Relaxed point defects in Ga3AlSb4 (P-43m)

Each is one defect in a periodic cell, named by the atoms that it adds and removes. Nearby atoms may have rearranged, and its site needn't be the most stable one. Unless it was free, the lattice is the bulk crystal's, which may come from another functional.

Sn in place of one Sb atom (Al12Ga36Sb47Sn, charge -1), relaxed in r2SCAN+rVV10:
96
Lattice="6.119 12.238 6.119 6.119 6.119 -12.238 -6.119 12.238 -6.119" pbc="T T T"
Ga 0.005 15.307 -15.292
Sb 1.555 16.831 -13.779
Al -0.003 18.347 -12.252
Ga 3.057 21.411 -12.253
Ga 3.078 9.176 -12.233
Ga -3.059 15.294 -12.233
Ga 3.054 15.289 -12.242
Sb 4.586 10.704 -10.68
Sb 1.533 13.774 -10.712
Sb -1.535 16.827 -10.706
Sb 4.581 16.82 -10.709
Sb 1.528 19.892 -10.714
Sb 4.576 22.941 -10.708
Ga 3.076 6.122 -9.174
Ga 6.157 9.135 -9.211
Ga 0.004 9.174 -9.178
Ga -3.054 12.242 -9.163
Ga 3.053 12.235 -9.185
Ga -0.002 15.285 -9.19
Ga 6.115 15.29 -9.178
Ga 3.061 18.357 -9.183
Ga 6.122 21.415 -9.181
Ga 3.061 24.478 -9.178
Sb 4.587 7.675 -7.651
Sb 1.532 10.707 -7.653
Sb 7.636 10.706 -7.659
Sb -1.531 13.795 -7.651
Sb 4.579 13.769 -7.651
Sb 1.532 16.822 -7.669
Sb 7.653 16.822 -7.659
Sb 4.59 19.892 -7.654
Sb 1.536 22.941 -7.659
Sb 7.661 22.939 -7.656
Sb 4.588 26.014 -7.653
Ga -3.055 9.189 -6.115
Ga 3.049 9.166 -6.119
Al -6.107 12.231 -6.108
Al -0.015 12.228 -6.122
Al 6.119 12.228 -6.114
Ga -3.093 15.254 -6.08
Ga 3.053 15.294 -6.121
Ga 9.172 15.287 -6.113
Al 0.004 18.347 -6.119
Al 6.123 18.349 -6.115
Ga 3.067 21.417 -6.116
Al 6.124 24.468 -6.121
Sb 1.527 7.656 -4.586
Sb -1.542 10.712 -4.565
Sb 4.569 10.704 -4.587
Sn -4.61 13.762 -4.611
Sb 1.524 13.773 -4.592
Sb 7.639 13.772 -4.584
Sb -1.541 16.826 -4.603
Sb 4.579 16.822 -4.584
Sb 10.693 16.816 -4.595
Sb 1.535 19.892 -4.6
Sb 7.656 19.893 -4.588
Sb 4.584 22.949 -4.581
Ga -3.058 6.122 -3.059
Ga 3.051 6.116 -3.065
Ga -0.006 9.171 -3.066
Ga 6.116 9.175 -3.065
Ga 3.054 12.238 -3.057
Ga -3.102 12.28 -3.101
Ga -0.018 15.292 -3.063
Ga 6.121 15.297 -3.052
Ga -3.06 18.344 -3.059
Ga 3.059 18.359 -3.058
Ga 0.004 21.406 -3.066
Ga 0.005 3.058 -3.041
Sb 1.558 4.585 -1.532
Sb -1.528 7.649 -1.529
Sb 4.588 7.65 -1.541
Sb 1.53 10.701 -1.538
Sb -1.54 13.757 -1.54
Sb 4.585 13.773 -1.53
Sb 1.529 16.821 -1.545
Sb 7.658 16.83 -1.537
Sb -1.537 19.89 -1.538
Sb 4.585 19.895 -1.532
Sb 1.525 22.935 -1.547
Al 0 6.095 0.001
Ga 3.06 9.171 -0.003
Al -0.003 12.238 -0.003
Al 6.123 12.23 0.005
Ga 3.057 15.297 0.002
Al 6.118 18.349 0.004
Al 0.001 18.352 0.001
Sb 1.529 7.652 1.529
Sb 4.578 10.704 1.534
Sb 1.529 13.769 1.527
Sb 7.651 13.774 1.536
Sb 4.584 16.82 1.54
Sb 1.531 19.898 1.53
Ga 3.06 12.246 3.062
Sb 4.588 13.759 4.587

One Sb vacancy (Al6Ga18Sb23, charge +3), relaxed in r2SCAN+rVV10:
47
Lattice="-6.119 -6.119 6.119 -6.119 6.119 6.119 -6.119 0 -12.238" pbc="T T T"
Sb -7.69 -1.562 -10.643
Sb -7.693 1.479 -7.62
Ga -8.882 -2.752 -6.423
Al -6.087 0.024 -6.088
Ga -9.205 3.047 -6.094
Sb -10.697 1.517 -4.588
Sb -7.618 -1.519 -4.53
Ga -9.169 0.037 -3.063
Ga -3.056 -0.029 -3.06
Ga -12.204 3.037 -3.088
Ga -6.09 3.038 -3.043
Ga -12.554 -2.754 -2.76
Sb -16.774 -1.553 -1.566
Sb -13.738 1.489 -1.567
Sb -7.625 -4.525 -1.518
Sb -10.635 -1.523 -1.516
Sb -4.581 -1.534 -1.535
Sb -7.643 1.539 -1.54
Sb -10.747 4.547 -1.499
Ga -9.181 -3.08 0.049
Al -12.19 0.026 0.017
Al -6.135 -0.022 -0.019
Ga -9.14 3.045 0.016
Sb -13.716 -1.576 1.478
Sb -7.654 -1.534 1.531
Sb -10.652 1.523 1.545
Sb -4.623 1.53 1.513
Sb -7.643 4.594 1.534
Sb -10.68 -4.593 1.561
Ga -6.123 -3.078 3.009
Ga -3.108 0.032 3.03
Ga -12.168 3.034 3.042
Ga -6.139 3.046 3.044
Ga -9.158 -0.02 3.074
Ga -14.989 -0.308 3.351
Sb -4.654 -1.515 4.549
Sb -7.685 -4.525 4.561
Sb -10.704 -1.528 4.579
Sb -7.654 1.538 4.583
Al -6.409 5.843 5.842
Ga -9.24 -3.073 6.122
Al -12.233 -0.014 6.116
Al -6.123 0.031 6.122
Ga -9.187 3.05 6.096
Sb -7.701 -1.507 7.595
Sb -10.717 1.545 7.626
Ga -9.213 0.038 9.144

One Sb vacancy (Al6Ga18Sb23, charge +1), relaxed in r2SCAN+rVV10:
47
Lattice="-6.119 -6.119 6.119 -6.119 6.119 6.119 -6.119 0 -12.238" pbc="T T T"
Sb -7.633 1.433 -7.619
Sb -10.706 4.593 -7.574
Ga -8.893 -2.787 -6.393
Al -12.225 0.031 -6.106
Al -6.004 -0.027 -6.081
Ga -9.13 3.042 -6.135
Sb -10.703 1.563 -4.585
Sb -13.706 4.589 -4.579
Sb -7.608 -1.512 -4.528
Ga -9.19 0.04 -3.072
Ga -6.143 3.057 -3.053
Ga -12.261 3.042 -3.021
Ga -2.961 -0.015 -2.941
Ga -12.529 -2.784 -2.777
Sb -13.794 1.44 -1.562
Sb -10.687 4.604 -1.608
Sb -4.587 -1.558 -1.517
Sb -10.634 -1.532 -1.5
Sb -7.634 1.509 -1.513
Ga -9.129 -3.16 -0.028
Al -12.245 -0.031 0.04
Al -6.1 -0.026 0.046
Ga -9.156 3.092 -0.037
Al -17.9 0.055 0.464
Sb -7.656 -1.594 1.533
Sb -10.7 1.566 1.508
Sb -7.64 4.604 1.534
Sb -10.635 -4.59 1.615
Sb -13.826 -1.521 1.551
Sb -4.586 1.567 1.565
Ga -15.812 0.074 2.528
Ga -9.204 -0.03 3.015
Ga -3.045 -0.023 3.012
Ga -6.171 -3.146 3.085
Ga -12.257 2.99 3.111
Ga -6.144 3.085 3.104
Sb -14.002 1.408 4.343
Sb -4.645 -1.529 4.543
Sb -10.702 -1.554 4.578
Sb -7.672 1.503 4.567
Sb -7.438 -4.693 4.818
Al -12.33 0.011 6
Ga -9.163 -3.118 6.082
Ga -9.144 3.062 6.113
Sb -7.708 -1.501 7.608
Sb -10.767 1.544 7.583
Ga -9.301 -0.013 9.148

One Sb vacancy (Al6Ga18Sb23, charge -1), relaxed in r2SCAN+rVV10:
47
Lattice="-6.119 -6.119 6.119 -6.119 6.119 6.119 -6.119 0 -12.238" pbc="T T T"
Sb -7.668 -1.471 -10.638
Ga -9.257 -0.16 -8.969
Sb -7.724 1.546 -7.659
Sb -10.673 -1.819 -7.351
Al -6.115 -0.016 -6.219
Al -12.259 -0.078 -6.065
Ga -9.229 3.12 -6.126
Ga -9.112 -3.614 -5.654
Al -12.251 -5.616 -5.579
Sb -7.611 -1.6 -4.644
Sb -10.706 1.524 -4.584
Sb -13.827 -1.583 -4.523
Ga -12.308 -3.627 -3.577
Ga -9.17 -0.089 -3.113
Ga -12.195 3.125 -3.052
Ga -6.138 3.059 -3.096
Ga -15.313 -0.016 -2.965
Ga -3.041 0.025 -3.029
Sb -10.746 -1.83 -1.846
Sb -10.589 4.849 -1.81
Sb -7.672 1.512 -1.57
Sb -4.559 -1.508 -1.508
Sb -13.697 1.527 -1.526
Sb -16.943 -1.265 -1.253
Al -12.127 -0.165 -0.209
Ga -9.173 -3.074 -0.092
Ga -9.177 3.187 -0.138
Al -6.119 0.049 0.052
Sb -13.722 -1.506 1.449
Sb -10.689 1.536 1.384
Sb -10.697 -4.591 1.499
Sb -7.656 -1.557 1.526
Sb -7.644 4.617 1.536
Sb -4.595 1.535 1.691
Ga -15.232 0.475 2.499
Ga -9.175 0.045 3.006
Ga -12.161 3.084 3.035
Ga -6.136 -3.062 3.141
Ga -6.117 3.183 3.196
Sb -13.739 1.55 4.493
Sb -10.73 -1.516 4.553
Sb -7.639 1.524 4.62
Sb -7.67 -4.568 4.683
Ga -9.253 -3.033 6.146
Al -12.238 0.032 6.094
Ga -9.151 3.086 6.156
Sb -10.702 1.554 7.691

One Sb vacancy (Al6Ga18Sb23, charge -3), loosely relaxed in r2SCAN+rVV10:
47
Lattice="-6.119 -6.119 6.119 -6.119 6.119 6.119 -6.119 0 -12.238" pbc="T T T"
Sb -7.406 -1.303 -10.772
Ga -9.134 -0.074 -9.184
Sb -7.672 1.531 -7.666
Ga -9.195 3.073 -6.172
Ga -9.513 -3.401 -6.107
Al -6.18 -0.081 -6.123
Al -11.192 -5.118 -5.1
Sb -7.807 -1.689 -4.689
Sb -10.714 1.538 -4.599
Sb -4.576 1.471 -4.583
Ga -12.231 -3.427 -3.419
Ga -6.194 -3.071 -3.08
Ga -9.215 -0.082 -3.103
Ga -6.129 3.026 -3.1
Ga -12.29 3.07 -3.076
Ga -2.954 0.053 -2.956
Sb -10.81 -1.705 -1.714
Sb -13.813 1.527 -1.585
Sb -7.669 1.484 -1.552
Sb -4.584 -1.542 -1.537
Sb -10.693 4.558 -1.547
Sb -16.883 -1.281 -1.266
Ga -9.228 -3.103 -0.098
Al -12.277 -0.09 -0.111
Al -6.1 0.02 0.041
Ga -9.182 3.049 0.004
Sb -13.789 -1.562 1.529
Sb -7.702 -1.564 1.486
Sb -10.756 1.496 1.482
Sb -4.549 1.584 1.589
Sb -7.624 4.592 1.559
Ga -15.619 0.018 2.731
Ga -9.198 0.011 3.032
Ga -6.194 -3.085 3.073
Ga -6.037 3.183 3.188
Sb -13.909 1.429 4.436
Sb -4.595 -1.563 4.55
Sb -10.724 -1.548 4.558
Sb -7.656 1.573 4.583
Sb -7.436 -4.661 4.799
Ga -9.145 -3.076 6.046
Al -12.265 0.038 6.066
Al -6.13 -0.023 6.099
Ga -9.071 3.179 6.195
Sb -7.677 -1.561 7.64
Sb -10.694 1.566 7.64
Ga -9.215 -0.078 9.185

One Sb vacancy (Al6Ga18Sb23, charge -2, atomic moments summing to 0.5 μB), relaxed in r2SCAN+rVV10:
47
Lattice="-6.119 -6.119 6.119 -6.119 6.119 6.119 -6.119 0 -12.238" pbc="T T T"
Sb -7.44 -1.313 -10.745
Ga -9.152 -0.084 -9.136
Sb -10.715 -1.62 -7.621
Sb -7.69 1.53 -7.635
Ga -9.213 3.083 -6.155
Al -6.199 -0.083 -6.107
Ga -9.495 -3.526 -6.04
Al -11.529 -5.275 -5.348
Sb -7.812 -1.724 -4.685
Sb -10.707 1.526 -4.59
Sb -4.581 1.477 -4.57
Ga -12.25 -3.528 -3.446
Ga -6.164 -3.065 -3.088
Ga -9.209 -0.108 -3.099
Ga -6.141 3.048 -3.092
Ga -12.264 3.079 -3.081
Ga -2.965 0.033 -2.954
Sb -10.808 -1.756 -1.747
Sb -13.787 1.525 -1.585
Sb -7.676 1.488 -1.564
Sb -10.707 4.629 -1.593
Sb -4.588 -1.534 -1.533
Sb -16.884 -1.282 -1.284
Ga -9.23 -3.102 -0.089
Al -12.24 -0.106 -0.148
Al -6.108 0.031 0.043
Ga -9.181 3.08 -0.033
Sb -7.7 -1.565 1.492
Sb -13.784 -1.535 1.494
Sb -10.744 1.503 1.457
Sb -7.627 4.603 1.548
Sb -4.556 1.572 1.615
Ga -15.553 0.119 2.705
Ga -9.195 0.022 3.025
Ga -6.178 -3.076 3.072
Ga -6.064 3.182 3.181
Sb -13.876 1.467 4.451
Sb -10.716 -1.543 4.564
Sb -7.646 1.559 4.59
Sb -7.46 -4.63 4.792
Ga -9.161 -3.065 6.083
Al -12.251 0.041 6.07
Al -6.136 -0.038 6.125
Ga -9.074 3.176 6.167
Sb -10.677 1.581 7.643
Sb -7.67 -1.583 7.669
Ga -9.202 -0.065 9.186

One Sb vacancy (Al6Ga18Sb23, atomic moments summing to 0.5 μB), loosely relaxed in r2SCAN+rVV10:
47
Lattice="-6.119 -6.119 6.119 -6.119 6.119 6.119 -6.119 0 -12.238" pbc="T T T"
Sb -7.59 -1.45 -10.652
Ga -9.207 -0.036 -9.122
Sb -7.647 1.515 -7.671
Ga -8.898 -2.826 -6.368
Ga -9.161 3.104 -6.172
Al -6.076 0.015 -6.125
Al -12.291 0.006 -6.049
Al -11.928 -5.661 -5.399
Sb -10.673 1.549 -4.612
Sb -7.604 -1.512 -4.534
Ga -12.234 -3.493 -3.474
Ga -6.143 3.032 -3.068
Ga -12.221 3.055 -3.064
Ga -9.239 -0.03 -3.041
Ga -3.007 0.007 -2.955
Sb -10.778 -1.765 -1.752
Sb -13.743 1.453 -1.581
Sb -10.69 4.617 -1.585
Sb -4.607 -1.544 -1.514
Sb -7.664 1.496 -1.522
Sb -16.912 -1.326 -1.273
Ga -9.175 -3.077 -0.086
Al -12.194 -0.142 -0.095
Ga -9.147 3.096 -0.015
Al -6.112 0.012 0.072
Sb -10.699 1.496 1.45
Sb -7.669 -1.58 1.533
Sb -13.774 -1.54 1.514
Sb -10.64 -4.579 1.563
Sb -4.59 1.599 1.622
Sb -7.637 4.617 1.569
Ga -15.6 0.084 2.685
Ga -9.199 -0.012 3.039
Ga -6.189 -3.163 3.082
Ga -12.227 2.972 3.069
Ga -6.114 3.165 3.192
Sb -13.908 1.447 4.435
Sb -4.697 -1.569 4.609
Sb -10.74 -1.544 4.573
Sb -7.667 1.534 4.596
Sb -7.542 -4.648 4.804
Ga -9.199 -3.041 6.106
Al -12.286 0.027 6.064
Ga -9.127 3.119 6.135
Sb -10.701 1.549 7.628
Sb -7.691 -1.573 7.69
Ga -9.268 -0.056 9.21
